Relaxed structures from a DFT study of Sc at the Σ5 (210)[001] symmetric tilt grain boundary in fcc Ir

They can include metastable forms and reference structures, such as a clean host or a free molecule. Learned potentials proposed many of the starting structures, and made any amorphous part.

A periodic cell (Ir149Sc), relaxed in r2SCAN with the first 25 atoms held:
150
Lattice="9.6125 4.2988 0 0 8.5976 0 0 0 26.6006" pbc="T T T"
Ir 0 0.479 1.174
Ir 1.923 4.778 1.174
Ir 5.767 4.778 1.174
Ir 3.845 9.077 1.174
Ir 7.69 9.077 1.174
Ir 0 3.017 1.84
Ir 3.845 3.017 1.84
Ir 1.923 7.316 1.84
Ir 5.767 7.316 1.84
Ir 7.69 11.615 1.84
Ir 0 2.996 24.702
Ir 3.845 2.996 24.702
Ir 1.923 7.295 24.702
Ir 5.767 7.295 24.702
Ir 7.69 11.594 24.702
Ir 0 0.45 25.368
Ir 1.923 4.749 25.368
Ir 5.767 4.749 25.368
Ir 3.845 9.048 25.368
Ir 7.69 9.048 25.368
Ir 1.922 2.208 26.577
Ir 0 6.507 26.577
Ir 3.845 6.507 26.577
Ir 7.69 6.507 26.577
Ir 5.767 10.806 26.577
Ir 1.922 1.299 2.745
Ir 0 5.597 2.745
Ir 7.689 5.597 2.745
Ir 5.768 9.897 2.745
Ir 3.845 5.596 2.752
Ir 1.921 3.857 3.638
Ir 5.768 3.856 3.638
Ir 3.844 8.155 3.641
Ir 7.69 8.155 3.638
Ir 9.611 12.455 3.638
Ir 3.845 2.152 4.444
Ir 1.921 6.455 4.447
Ir 5.768 6.455 4.447
Ir 9.611 6.454 4.447
Ir 7.69 10.752 4.447
Ir -0.001 4.729 5.32
Ir 3.844 4.727 5.323
Ir 7.689 4.729 5.32
Ir 1.921 9.028 5.322
Ir 5.766 9.028 5.322
Ir 1.919 3.014 6.219
Ir 5.77 3.014 6.219
Ir 3.844 7.314 6.225
Ir 7.69 7.311 6.218
Ir 9.611 11.611 6.218
Ir 0.001 1.304 6.999
Ir 1.921 5.604 6.999
Ir 5.767 5.604 6.999
Ir 3.844 9.907 7.006
Ir 7.687 9.902 6.999
Ir 0.003 3.883 7.908
Ir 3.844 3.896 7.883
Ir 7.686 3.883 7.908
Ir 1.923 8.182 7.908
Ir 5.765 8.182 7.908
Ir 1.926 2.163 8.773
Ir 0.002 6.459 8.766
Ir 3.844 6.458 8.783
Ir 7.686 6.459 8.766
Ir 5.762 10.761 8.774
Ir 9.593 4.749 9.567
Ir 1.924 4.757 9.587
Ir 5.764 4.757 9.587
Ir 7.707 9.048 9.567
Ir 3.844 9.068 9.605
Ir 3.843 3.027 10.517
Ir 1.92 7.309 10.491
Ir 5.767 7.31 10.492
Ir 9.609 7.307 10.478
Ir 7.691 11.606 10.478
Ir 1.908 1.281 11.338
Ir 5.779 9.878 11.339
Ir 3.844 5.549 11.389
Ir 7.714 5.609 11.377
Ir 9.585 9.908 11.377
Ir 1.882 3.854 12.062
Ir 5.805 3.853 12.062
Ir 3.843 8.119 12.063
Ir 7.69 8.142 12.064
Ir 9.61 12.44 12.064
Ir 0.035 2.088 13.269
Sc 3.844 2.115 13.27
Ir 1.915 6.391 13.272
Ir 5.772 6.391 13.271
Ir 7.654 10.685 13.272
Ir 1.883 3.842 14.478
Ir 5.806 3.841 14.477
Ir 3.845 8.107 14.475
Ir 7.691 8.127 14.475
Ir 9.611 12.426 14.475
Ir 1.908 1.269 15.201
Ir 3.845 5.538 15.152
Ir 7.716 5.598 15.164
Ir 5.781 9.866 15.2
Ir 9.586 9.897 15.164
Ir 3.844 3.015 16.025
Ir 1.922 7.297 16.048
Ir 5.768 7.297 16.048
Ir 9.61 7.294 16.062
Ir 7.691 11.592 16.062
Ir 3.844 9.052 16.933
Ir 1.925 4.741 16.952
Ir 5.765 4.741 16.951
Ir 9.594 4.732 16.971
Ir 7.707 9.031 16.971
Ir 1.926 2.146 17.767
Ir 0.002 6.441 17.774
Ir 3.845 6.441 17.758
Ir 7.687 6.442 17.774
Ir 5.763 10.743 17.766
Ir 0.003 3.866 18.633
Ir 7.687 3.866 18.633
Ir 1.924 8.165 18.633
Ir 5.766 8.165 18.633
Ir 3.845 3.879 18.658
Ir 0.001 1.284 19.54
Ir 1.921 5.585 19.54
Ir 5.768 5.585 19.54
Ir 3.844 9.887 19.533
Ir 7.687 9.883 19.54
Ir 1.919 2.994 20.32
Ir 5.771 2.993 20.32
Ir 0 7.291 20.321
Ir 3.845 7.293 20.314
Ir 7.691 7.291 20.321
Ir 0 4.708 21.22
Ir 3.844 4.707 21.217
Ir 7.689 4.707 21.22
Ir 1.922 9.007 21.218
Ir 5.767 9.007 21.217
Ir 3.845 2.13 22.097
Ir 1.922 6.433 22.094
Ir 5.768 6.433 22.094
Ir 9.611 6.432 22.093
Ir 7.691 10.73 22.093
Ir 1.922 3.833 22.901
Ir 5.768 3.833 22.901
Ir 3.845 8.131 22.898
Ir 7.691 8.132 22.901
Ir 9.611 12.431 22.901
Ir 1.922 1.276 23.794
Ir 0 5.574 23.794
Ir 3.845 5.573 23.788
Ir 7.689 5.574 23.794
Ir 5.768 9.873 23.794

A periodic cell (Ir149Sc), relaxed in r2SCAN with the first 25 atoms held:
150
Lattice="9.6125 4.2988 0 0 8.5976 0 0 0 26.6006" pbc="T T T"
Ir 0 0.479 1.174
Ir 1.923 4.778 1.174
Ir 5.767 4.778 1.174
Ir 3.845 9.077 1.174
Ir 7.69 9.077 1.174
Ir 0 3.017 1.84
Ir 3.845 3.017 1.84
Ir 1.923 7.316 1.84
Ir 5.767 7.316 1.84
Ir 7.69 11.615 1.84
Ir 0 2.996 24.702
Ir 3.845 2.996 24.702
Ir 1.923 7.295 24.702
Ir 5.767 7.295 24.702
Ir 7.69 11.594 24.702
Ir 0 0.45 25.368
Ir 1.923 4.749 25.368
Ir 5.767 4.749 25.368
Ir 3.845 9.048 25.368
Ir 7.69 9.048 25.368
Ir 1.922 2.208 26.577
Ir 0 6.507 26.577
Ir 3.845 6.507 26.577
Ir 7.69 6.507 26.577
Ir 5.767 10.806 26.577
Ir 1.922 1.305 2.747
Ir 0 5.604 2.748
Ir 3.845 5.603 2.748
Ir 7.69 5.604 2.748
Ir 5.767 9.902 2.748
Ir 1.922 3.865 3.646
Ir 5.768 3.866 3.644
Ir 0 8.165 3.645
Ir 3.845 8.165 3.645
Ir 7.69 8.165 3.644
Ir -0.001 2.167 4.452
Ir 3.845 2.167 4.451
Ir 1.922 6.466 4.452
Ir 5.767 6.466 4.45
Ir 7.69 10.765 4.45
Ir 3.845 4.745 5.325
Ir 7.689 4.745 5.326
Ir 1.922 9.044 5.327
Ir 5.767 9.043 5.326
Ir 9.611 9.044 5.325
Ir 1.923 3.032 6.231
Ir 5.768 3.034 6.23
Ir 0.001 7.331 6.231
Ir 3.844 7.331 6.23
Ir 7.689 7.332 6.23
Ir 0 1.328 7.008
Ir 1.922 5.624 7.007
Ir 5.768 5.625 7.006
Ir 3.845 9.926 7.008
Ir 7.689 9.925 7.005
Ir 0.001 3.911 7.912
Ir 3.844 3.911 7.912
Ir 7.693 3.911 7.913
Ir 1.923 8.211 7.916
Ir 5.765 8.21 7.913
Ir 1.922 2.195 8.793
Ir 0.003 6.489 8.788
Ir 3.842 6.489 8.788
Ir 7.69 6.489 8.785
Ir 5.767 10.787 8.786
Ir 0.005 0.493 9.594
Ir 1.922 4.79 9.594
Ir 5.762 4.791 9.585
Ir 3.84 9.09 9.594
Ir 7.694 9.09 9.585
Ir 3.849 3.047 10.502
Ir 5.756 7.345 10.49
Ir 9.609 7.346 10.503
Ir 1.922 7.353 10.497
Ir 7.702 11.644 10.49
Ir 0.001 5.633 11.402
Ir 3.842 5.632 11.402
Ir 7.685 5.62 11.382
Ir 5.772 9.919 11.382
Ir 1.922 1.34 11.453
Ir 1.922 3.886 12.08
Ir 5.791 3.89 12.057
Ir 0.011 8.196 12.08
Ir 3.834 8.196 12.079
Ir 7.666 8.188 12.057
Ir 3.969 2.157 13.227
Ir 9.488 6.456 13.227
Ir 5.796 6.355 13.261
Ir 1.923 6.477 13.27
Ir 7.662 10.654 13.262
Ir 5.781 3.794 14.485
Ir 1.923 3.892 14.47
Ir 3.945 8.031 14.478
Ir 7.678 8.093 14.484
Ir 9.514 12.329 14.478
Sc 1.923 1.217 14.819
Ir 7.702 5.559 15.146
Ir 5.757 9.857 15.145
Ir 3.868 5.55 15.153
Ir 9.591 9.849 15.154
Ir 0.026 2.963 16.025
Ir 3.82 2.964 16.025
Ir 1.923 7.264 16.029
Ir 5.793 7.279 16.094
Ir 7.664 11.577 16.094
Ir 0.01 0.411 16.927
Ir 3.835 9.01 16.927
Ir 1.923 4.679 16.955
Ir 5.778 4.73 16.951
Ir 7.68 9.028 16.951
Ir 1.922 2.111 17.736
Ir 0.005 6.414 17.753
Ir 3.84 6.415 17.753
Ir 7.707 6.41 17.763
Ir 5.751 10.709 17.763
Ir 0.002 3.839 18.626
Ir 3.845 3.838 18.626
Ir 7.681 3.842 18.648
Ir 1.923 8.149 18.609
Ir 5.778 8.141 18.648
Ir 0.007 1.263 19.519
Ir 1.922 5.563 19.536
Ir 5.766 5.564 19.537
Ir 3.837 9.861 19.519
Ir 7.691 9.864 19.537
Ir 1.923 2.98 20.33
Ir 5.767 2.973 20.306
Ir 0.005 7.275 20.308
Ir 3.843 7.276 20.308
Ir 7.693 7.272 20.306
Ir 3.848 4.697 21.217
Ir 7.691 4.696 21.219
Ir 1.922 8.997 21.211
Ir 5.766 8.994 21.218
Ir 9.609 8.996 21.217
Ir 3.848 2.123 22.09
Ir 1.923 6.424 22.089
Ir 5.769 6.423 22.092
Ir 9.61 6.422 22.089
Ir 7.689 10.721 22.092
Ir 1.923 3.823 22.891
Ir 5.768 3.824 22.897
Ir 0 8.126 22.896
Ir 3.845 8.126 22.895
Ir 7.69 8.124 22.897
Ir 1.922 1.269 23.793
Ir 0 5.571 23.792
Ir 3.845 5.571 23.791
Ir 7.689 5.571 23.793
Ir 5.768 9.87 23.793

A periodic cell (Ir149Sc), relaxed in r2SCAN with the first 25 atoms held:
150
Lattice="9.6125 4.2988 0 0 8.5976 0 0 0 26.6006" pbc="T T T"
Ir 0 0.479 1.174
Ir 1.923 4.778 1.174
Ir 5.767 4.778 1.174
Ir 3.845 9.077 1.174
Ir 7.69 9.077 1.174
Ir 0 3.017 1.84
Ir 3.845 3.017 1.84
Ir 1.923 7.316 1.84
Ir 5.767 7.316 1.84
Ir 7.69 11.615 1.84
Ir 0 2.996 24.702
Ir 3.845 2.996 24.702
Ir 1.923 7.295 24.702
Ir 5.767 7.295 24.702
Ir 7.69 11.594 24.702
Ir 0 0.45 25.368
Ir 1.923 4.749 25.368
Ir 5.767 4.749 25.368
Ir 3.845 9.048 25.368
Ir 7.69 9.048 25.368
Ir 1.922 2.208 26.577
Ir 0 6.507 26.577
Ir 3.845 6.507 26.577
Ir 7.69 6.507 26.577
Ir 5.767 10.806 26.577
Ir 1.922 1.292 2.746
Ir 0 5.594 2.747
Ir 3.845 5.594 2.747
Ir 7.689 5.595 2.745
Ir 5.768 9.893 2.745
Ir 1.922 3.847 3.647
Ir 5.767 3.849 3.642
Ir 0 8.15 3.643
Ir 7.69 8.148 3.642
Ir 3.845 8.15 3.643
Ir 5.768 6.446 4.448
Ir 7.689 10.744 4.449
Ir 3.848 2.146 4.45
Ir 1.922 6.447 4.452
Ir 9.61 6.445 4.451
Ir 3.847 4.719 5.323
Ir 7.691 4.718 5.321
Ir 1.922 9.019 5.329
Ir 5.766 9.016 5.321
Ir 9.609 9.018 5.323
Ir 1.923 3.002 6.209
Ir 5.766 2.995 6.232
Ir 0.003 7.297 6.23
Ir 3.842 7.298 6.23
Ir 7.693 7.294 6.232
Ir 0.007 1.285 7.019
Ir 1.922 5.585 7.003
Ir 5.766 5.585 7.002
Ir 3.837 9.882 7.019
Ir 7.691 9.884 7.002
Ir 0.002 3.857 7.914
Ir 3.844 3.857 7.913
Ir 7.681 3.861 7.892
Ir 1.923 8.168 7.932
Ir 5.778 8.16 7.892
Ir 1.922 2.13 8.802
Ir 0.006 6.434 8.787
Ir 3.839 6.434 8.788
Ir 7.707 6.429 8.776
Ir 5.75 10.729 8.776
Ir 0.01 0.43 9.61
Ir 1.923 4.697 9.583
Ir 5.776 4.748 9.587
Ir 3.835 9.029 9.61
Ir 7.681 9.047 9.586
Ir 5.793 7.294 10.443
Ir 7.664 11.593 10.444
Ir 0.025 2.979 10.515
Ir 3.82 2.979 10.515
Ir 1.922 7.279 10.511
Ir 3.866 5.565 11.39
Ir 7.699 5.573 11.392
Ir 5.758 9.871 11.393
Ir 9.59 9.864 11.389
Sc 1.923 1.231 11.713
Ir 5.78 3.808 12.054
Ir 1.922 3.911 12.07
Ir 3.946 8.049 12.061
Ir 7.677 8.107 12.055
Ir 9.511 12.349 12.061
Ir 3.973 2.148 13.311
Ir 5.794 6.356 13.284
Ir 9.485 6.446 13.309
Ir 1.924 6.478 13.269
Ir 7.664 10.655 13.283
Ir 1.924 3.866 14.458
Ir 5.793 3.875 14.481
Ir 0.011 8.18 14.462
Ir 3.835 8.18 14.462
Ir 7.666 8.174 14.481
Ir 1.923 1.327 15.091
Ir 0.004 5.619 15.138
Ir 3.843 5.619 15.138
Ir 7.685 5.608 15.16
Ir 5.774 9.907 15.159
Ir 3.85 3.033 16.037
Ir 1.923 7.338 16.043
Ir 9.608 7.331 16.037
Ir 5.756 7.331 16.05
Ir 7.702 11.629 16.05
Ir 0.006 0.475 16.946
Ir 1.923 4.772 16.943
Ir 3.84 9.073 16.946
Ir 5.762 4.774 16.954
Ir 7.695 9.072 16.954
Ir 1.923 2.177 17.747
Ir 0.003 6.47 17.752
Ir 3.842 6.471 17.752
Ir 7.69 6.471 17.756
Ir 5.768 10.77 17.756
Ir 0.002 3.893 18.629
Ir 3.845 3.893 18.629
Ir 7.693 3.893 18.628
Ir 1.923 8.192 18.625
Ir 5.766 8.192 18.628
Ir 0 1.308 19.531
Ir 1.922 5.603 19.532
Ir 5.768 5.605 19.534
Ir 3.844 9.905 19.531
Ir 7.689 9.904 19.534
Ir 1.923 3.012 20.309
Ir 5.769 3.013 20.31
Ir 0.002 7.31 20.309
Ir 3.845 7.31 20.309
Ir 7.69 7.312 20.309
Ir -0.001 4.724 21.215
Ir 3.846 4.723 21.216
Ir 7.69 4.723 21.214
Ir 1.923 9.022 21.214
Ir 5.767 9.022 21.214
Ir 0 2.144 22.089
Ir 3.846 2.144 22.09
Ir 1.923 6.444 22.089
Ir 5.768 6.443 22.09
Ir 7.69 10.742 22.091
Ir 1.922 3.841 22.893
Ir 5.768 3.842 22.896
Ir 0 8.141 22.894
Ir 3.845 8.141 22.895
Ir 7.69 8.141 22.896
Ir 1.922 1.282 23.792
Ir 0 5.58 23.791
Ir 3.844 5.581 23.791
Ir 7.69 5.581 23.792
Ir 5.768 9.88 23.792

A periodic cell (Ir149Sc), relaxed in r2SCAN with the first 25 atoms held:
150
Lattice="9.6125 4.2988 0 0 8.5976 0 0 0 26.6006" pbc="T T T"
Ir 0 0.479 1.174
Ir 1.923 4.778 1.174
Ir 5.767 4.778 1.174
Ir 3.845 9.077 1.174
Ir 7.69 9.077 1.174
Ir 0 3.017 1.84
Ir 3.845 3.017 1.84
Ir 1.923 7.316 1.84
Ir 5.767 7.316 1.84
Ir 7.69 11.615 1.84
Ir 0 2.996 24.702
Ir 3.845 2.996 24.702
Ir 1.923 7.295 24.702
Ir 5.767 7.295 24.702
Ir 7.69 11.594 24.702
Ir 0 0.45 25.368
Ir 1.923 4.749 25.368
Ir 5.767 4.749 25.368
Ir 3.845 9.048 25.368
Ir 7.69 9.048 25.368
Ir 1.922 2.208 26.577
Ir 0 6.507 26.577
Ir 3.845 6.507 26.577
Ir 7.69 6.507 26.577
Ir 5.767 10.806 26.577
Ir 1.923 1.302 2.748
Ir 0.001 5.6 2.746
Ir 7.689 5.6 2.746
Ir 5.767 9.899 2.749
Ir 3.844 5.598 2.755
Ir 1.917 3.86 3.641
Ir 5.773 3.86 3.641
Ir 0.001 8.159 3.64
Ir 3.845 8.161 3.645
Ir 7.689 8.159 3.64
Ir 0 2.159 4.446
Ir 7.69 10.757 4.447
Ir 3.845 2.164 4.456
Ir 1.92 6.46 4.452
Ir 5.77 6.459 4.452
Ir 3.845 4.742 5.302
Ir 7.691 4.736 5.33
Ir 1.923 9.034 5.329
Ir 5.766 9.034 5.329
Ir 9.611 9.035 5.33
Ir 1.922 3.021 6.229
Ir 5.768 3.02 6.229
Ir 0 7.32 6.221
Ir 3.845 7.319 6.233
Ir 7.69 7.32 6.221
Ir 1.923 5.607 7.008
Ir 5.766 5.607 7.009
Ir 9.602 5.605 6.996
Ir 3.845 9.92 7.018
Ir 7.701 9.903 6.997
Ir 0.002 3.894 7.913
Ir 3.844 3.899 7.909
Ir 7.688 3.894 7.913
Ir 1.926 8.191 7.918
Ir 5.764 8.191 7.919
Ir 1.919 2.167 8.776
Ir 3.845 6.431 8.792
Ir 7.704 6.492 8.774
Ir 5.77 10.765 8.777
Ir 9.598 10.791 8.774
Ir 0 0.476 9.596
Ir 1.923 4.777 9.595
Ir 5.766 4.777 9.595
Ir 3.845 9.06 9.588
Ir 7.689 9.073 9.596
Ir 0.026 3.024 10.476
Ir 1.926 7.334 10.498
Ir 5.764 7.333 10.499
Ir 7.663 11.622 10.475
Sc 3.844 3.01 10.608
Ir 1.881 1.312 11.425
Ir 7.702 5.606 11.381
Ir 3.844 5.657 11.421
Ir 5.808 9.909 11.424
Ir 9.599 9.905 11.381
Ir 1.847 3.887 12.094
Ir 5.842 3.886 12.093
Ir 7.723 8.119 12.067
Ir 3.845 8.228 12.075
Ir 9.579 12.418 12.066
Ir 1.916 6.408 13.281
Ir 5.775 6.408 13.28
Ir 9.594 6.386 13.271
Ir 7.708 10.685 13.272
Ir 3.846 2.061 13.372
Ir 1.942 3.805 14.488
Ir 5.75 3.805 14.488
Ir 0.004 8.126 14.478
Ir 3.846 8.1 14.482
Ir 7.689 8.127 14.478
Ir 0.008 5.577 15.144
Ir 3.846 5.571 15.144
Ir 7.684 5.577 15.144
Ir 1.909 1.276 15.151
Ir 5.782 9.873 15.151
Ir 3.846 2.981 16.049
Ir 1.92 7.293 16.049
Ir 5.771 7.293 16.05
Ir 9.61 7.297 16.052
Ir 7.694 11.596 16.052
Ir 1.925 4.736 16.949
Ir 5.766 4.735 16.95
Ir 3.845 9.032 16.95
Ir 9.608 4.734 16.952
Ir 7.696 9.033 16.952
Ir 1.92 2.136 17.761
Ir 0.002 6.434 17.756
Ir 3.845 6.436 17.757
Ir 7.689 6.434 17.757
Ir 5.77 10.734 17.761
Ir 0.002 3.861 18.633
Ir 3.846 3.861 18.636
Ir 7.689 3.862 18.633
Ir 1.922 8.161 18.63
Ir 5.769 8.161 18.63
Ir -0.001 1.279 19.536
Ir 1.923 5.577 19.532
Ir 5.766 5.578 19.533
Ir 3.845 9.876 19.532
Ir 7.69 9.876 19.536
Ir 1.924 2.987 20.313
Ir 5.769 2.987 20.313
Ir 0.002 7.286 20.313
Ir 3.846 7.286 20.311
Ir 7.69 7.286 20.313
Ir 0.001 4.703 21.216
Ir 3.845 4.705 21.22
Ir 7.689 4.704 21.216
Ir 1.922 9.003 21.216
Ir 5.767 9.003 21.216
Ir 0 2.13 22.091
Ir 3.845 2.13 22.09
Ir 1.922 6.429 22.09
Ir 5.768 6.428 22.09
Ir 7.691 10.727 22.091
Ir 1.922 3.83 22.898
Ir 5.768 3.829 22.897
Ir 0 8.129 22.897
Ir 3.845 8.129 22.895
Ir 7.691 8.13 22.897
Ir 1.922 1.274 23.792
Ir 0 5.574 23.792
Ir 3.845 5.573 23.792
Ir 7.69 5.574 23.792
Ir 5.767 9.872 23.792

A periodic cell (Ir149Sc), relaxed in r2SCAN with the first 25 atoms held:
150
Lattice="9.6125 4.2988 0 0 8.5976 0 0 0 26.6006" pbc="T T T"
Ir 0 0.479 1.174
Ir 1.923 4.778 1.174
Ir 5.767 4.778 1.174
Ir 3.845 9.077 1.174
Ir 7.69 9.077 1.174
Ir 0 3.017 1.84
Ir 3.845 3.017 1.84
Ir 1.923 7.316 1.84
Ir 5.767 7.316 1.84
Ir 7.69 11.615 1.84
Ir 0 2.996 24.702
Ir 3.845 2.996 24.702
Ir 1.923 7.295 24.702
Ir 5.767 7.295 24.702
Ir 7.69 11.594 24.702
Ir 0 0.45 25.368
Ir 1.923 4.749 25.368
Ir 5.767 4.749 25.368
Ir 3.845 9.048 25.368
Ir 7.69 9.048 25.368
Ir 1.922 2.208 26.577
Ir 0 6.507 26.577
Ir 3.845 6.507 26.577
Ir 7.69 6.507 26.577
Ir 5.767 10.806 26.577
Ir 1.922 1.297 2.747
Ir 0 5.597 2.747
Ir 3.845 5.596 2.747
Ir 7.69 5.597 2.747
Ir 5.767 9.895 2.747
Ir 1.921 3.854 3.642
Ir 5.768 3.854 3.642
Ir -0.001 8.154 3.642
Ir 3.845 8.153 3.644
Ir 7.69 8.154 3.643
Ir -0.001 2.153 4.45
Ir 3.844 2.153 4.45
Ir 7.69 10.75 4.45
Ir 1.922 6.452 4.45
Ir 5.767 6.452 4.45
Ir 0 4.726 5.324
Ir 3.844 4.727 5.32
Ir 7.689 4.726 5.324
Ir 1.922 9.025 5.324
Ir 5.767 9.025 5.324
Ir 1.923 3.009 6.226
Ir 5.767 3.009 6.226
Ir 0.001 7.308 6.226
Ir 3.845 7.308 6.228
Ir 7.689 7.308 6.226
Ir -0.001 1.299 7.003
Ir 1.923 5.598 7.006
Ir 5.766 5.598 7.006
Ir 3.845 9.897 7.007
Ir 7.69 9.897 7.003
Ir 0.001 3.879 7.907
Ir 3.845 3.88 7.905
Ir 7.689 3.879 7.907
Ir 1.922 8.179 7.91
Ir 5.768 8.178 7.91
Ir 1.919 2.155 8.78
Ir 0 6.453 8.783
Ir 3.845 6.455 8.783
Ir 7.689 6.453 8.783
Ir 5.77 10.752 8.78
Ir 1.924 4.753 9.588
Ir 5.765 4.753 9.587
Ir 9.606 4.752 9.586
Ir 3.845 9.05 9.588
Ir 7.695 9.051 9.586
Ir 3.845 2.995 10.491
Ir 1.918 7.308 10.489
Ir 5.771 7.307 10.489
Ir 9.609 7.312 10.488
Ir 7.692 11.611 10.488
Ir 1.908 1.289 11.39
Ir 0.006 5.59 11.397
Ir 3.844 5.585 11.395
Ir 7.683 5.59 11.397
Ir 5.781 9.886 11.39
Ir 1.941 3.822 12.05
Ir 5.748 3.822 12.051
Ir 0.003 8.142 12.061
Ir 3.845 8.114 12.057
Ir 7.687 8.142 12.062
Ir 3.844 2.066 13.169
Ir 1.916 6.407 13.26
Ir 5.773 6.407 13.26
Ir 9.594 6.384 13.269
Ir 7.709 10.683 13.27
Ir 1.849 3.871 14.446
Ir 5.84 3.87 14.446
Ir 7.723 8.103 14.473
Ir 3.845 8.212 14.463
Ir 9.58 12.402 14.473
Ir 1.881 1.298 15.117
Ir 3.845 5.644 15.118
Ir 5.809 9.896 15.118
Ir 7.702 5.592 15.159
Ir 9.6 9.891 15.16
Sc 3.844 2.994 15.933
Ir 1.926 7.319 16.042
Ir 5.764 7.318 16.041
Ir 0.026 3.009 16.063
Ir 7.664 11.607 16.064
Ir 0 0.457 16.942
Ir 1.924 4.759 16.944
Ir 5.767 4.76 16.943
Ir 7.69 9.055 16.942
Ir 3.845 9.042 16.951
Ir 3.845 6.412 17.748
Ir 1.918 2.149 17.764
Ir 7.704 6.474 17.765
Ir 5.771 10.747 17.764
Ir 9.598 10.773 17.766
Ir 0.002 3.876 18.627
Ir 3.845 3.881 18.632
Ir 7.688 3.875 18.627
Ir 1.926 8.172 18.623
Ir 5.765 8.172 18.622
Ir 1.923 5.587 19.531
Ir 5.766 5.586 19.53
Ir 9.601 5.583 19.543
Ir 3.844 9.9 19.521
Ir 7.7 9.882 19.543
Ir 1.923 2.999 20.31
Ir 5.768 2.998 20.311
Ir 0.001 7.298 20.318
Ir 3.846 7.297 20.306
Ir 7.69 7.298 20.319
Ir 3.845 4.72 21.238
Ir 7.691 4.714 21.21
Ir 1.923 9.012 21.211
Ir 5.766 9.012 21.211
Ir 9.611 9.013 21.21
Ir 0.001 2.136 22.095
Ir 3.845 2.141 22.085
Ir 1.92 6.437 22.089
Ir 5.77 6.437 22.088
Ir 7.69 10.734 22.094
Ir 1.917 3.835 22.898
Ir 5.773 3.835 22.898
Ir 0.001 8.134 22.899
Ir 3.845 8.137 22.895
Ir 7.689 8.134 22.899
Ir 1.923 1.279 23.791
Ir 0 5.577 23.793
Ir 3.845 5.574 23.784
Ir 7.689 5.577 23.793
Ir 5.767 9.876 23.79

A periodic cell (Ir149Sc), relaxed in r2SCAN with the first 25 atoms held:
150
Lattice="9.6125 4.2988 0 0 8.5976 0 0 0 26.6006" pbc="T T T"
Ir 0 0.479 1.174
Ir 1.923 4.778 1.174
Ir 5.767 4.778 1.174
Ir 3.845 9.077 1.174
Ir 7.69 9.077 1.174
Ir 0 3.017 1.84
Ir 3.845 3.017 1.84
Ir 1.923 7.316 1.84
Ir 5.767 7.316 1.84
Ir 7.69 11.615 1.84
Ir 0 2.996 24.702
Ir 3.845 2.996 24.702
Ir 1.923 7.295 24.702
Ir 5.767 7.295 24.702
Ir 7.69 11.594 24.702
Ir 0 0.45 25.368
Ir 1.923 4.749 25.368
Ir 5.767 4.749 25.368
Ir 3.845 9.048 25.368
Ir 7.69 9.048 25.368
Ir 1.922 2.208 26.577
Ir 0 6.507 26.577
Ir 3.845 6.507 26.577
Ir 7.69 6.507 26.577
Ir 5.767 10.806 26.577
Ir 1.919 1.299 2.748
Ir 3.845 5.601 2.748
Ir 7.691 5.6 2.743
Ir 5.771 9.896 2.747
Ir 9.611 9.899 2.743
Ir 1.921 3.858 3.642
Ir 5.769 3.858 3.642
Ir 0.002 8.154 3.638
Ir 3.845 8.161 3.648
Ir 7.689 8.154 3.638
Ir 3.845 2.164 4.426
Ir 0 2.153 4.459
Ir 1.925 6.455 4.454
Ir 5.765 6.455 4.453
Ir 7.69 10.751 4.458
Ir 0.001 4.73 5.318
Ir 3.845 4.729 5.326
Ir 7.688 4.73 5.318
Ir 1.925 9.027 5.327
Ir 5.763 9.027 5.328
Ir 1.918 3.011 6.231
Ir 5.772 3.011 6.23
Ir 3.845 7.322 6.246
Ir 7.709 7.301 6.205
Ir 9.594 11.6 6.205
Ir 0.003 1.297 7.011
Ir 1.923 5.602 7.009
Ir 5.766 5.602 7.01
Ir 3.845 9.907 7.013
Ir 7.687 9.895 7.011
Ir 3.845 3.845 7.915
Ir 7.711 3.915 7.903
Ir 1.91 8.173 7.906
Ir 5.78 8.173 7.907
Ir 9.591 8.213 7.902
Ir 1.9 2.175 8.785
Ir 3.845 6.438 8.781
Ir 7.693 6.468 8.789
Ir 5.789 10.772 8.785
Ir 9.609 10.766 8.788
Ir 0.021 0.464 9.595
Ir 1.918 4.762 9.591
Ir 5.772 4.761 9.591
Sc 3.845 9.072 9.615
Ir 7.668 9.062 9.595
Ir 3.844 3.039 10.507
Ir 1.92 7.306 10.51
Ir 5.769 7.306 10.51
Ir 9.607 7.326 10.487
Ir 7.695 11.625 10.487
Ir 1.901 1.312 11.427
Ir 3.844 5.627 11.401
Ir 7.718 5.587 11.419
Ir 5.787 9.91 11.427
Ir 9.584 9.886 11.418
Ir 1.912 3.852 12.067
Ir 5.778 3.853 12.067
Ir 3.845 8.118 12.088
Ir 7.693 8.144 12.073
Ir 9.609 12.442 12.073
Ir 3.845 2.089 13.242
Ir 1.907 6.387 13.261
Ir 5.783 6.388 13.262
Ir 9.587 6.399 13.328
Ir 7.716 10.699 13.328
Ir 1.919 3.834 14.476
Ir 5.772 3.833 14.476
Ir 0.001 8.122 14.483
Ir 7.691 8.121 14.483
Ir 3.845 8.154 14.495
Ir 1.923 1.292 15.14
Ir 3.846 5.597 15.139
Ir 5.769 9.889 15.14
Ir 0.004 5.585 15.152
Ir 7.687 5.585 15.151
Ir 3.845 3.016 16.049
Ir 0.002 3.003 16.055
Ir 1.923 7.307 16.056
Ir 5.768 7.307 16.056
Ir 7.69 11.601 16.055
Ir 0.002 0.449 16.95
Ir 1.923 4.749 16.949
Ir 5.768 4.749 16.949
Ir 3.846 9.045 16.948
Ir 7.688 9.047 16.95
Ir 1.924 2.149 17.756
Ir 0 6.447 17.76
Ir 3.845 6.444 17.756
Ir 7.69 6.448 17.759
Ir 5.766 10.746 17.756
Ir 0.001 3.872 18.631
Ir 3.846 3.871 18.632
Ir 7.691 3.872 18.631
Ir 1.924 8.172 18.632
Ir 5.767 8.172 18.632
Ir 1.922 5.586 19.534
Ir 5.768 5.586 19.534
Ir 9.611 5.587 19.533
Ir 3.845 9.887 19.535
Ir 7.69 9.885 19.533
Ir 1.923 2.995 20.312
Ir 5.769 2.995 20.312
Ir 0 7.294 20.313
Ir 3.846 7.293 20.312
Ir 7.691 7.294 20.313
Ir -0.001 4.711 21.218
Ir 3.845 4.71 21.215
Ir 7.691 4.711 21.218
Ir 1.923 9.009 21.215
Ir 5.767 9.009 21.215
Ir 0.001 2.135 22.09
Ir 3.845 2.135 22.093
Ir 1.923 6.433 22.09
Ir 5.768 6.433 22.09
Ir 7.69 10.733 22.09
Ir 1.922 3.834 22.896
Ir 5.768 3.834 22.896
Ir 0.001 8.133 22.897
Ir 3.845 8.133 22.896
Ir 7.69 8.133 22.897
Ir 1.923 1.277 23.793
Ir 0 5.576 23.792
Ir 3.845 5.576 23.792
Ir 7.689 5.576 23.793
Ir 5.768 9.875 23.792
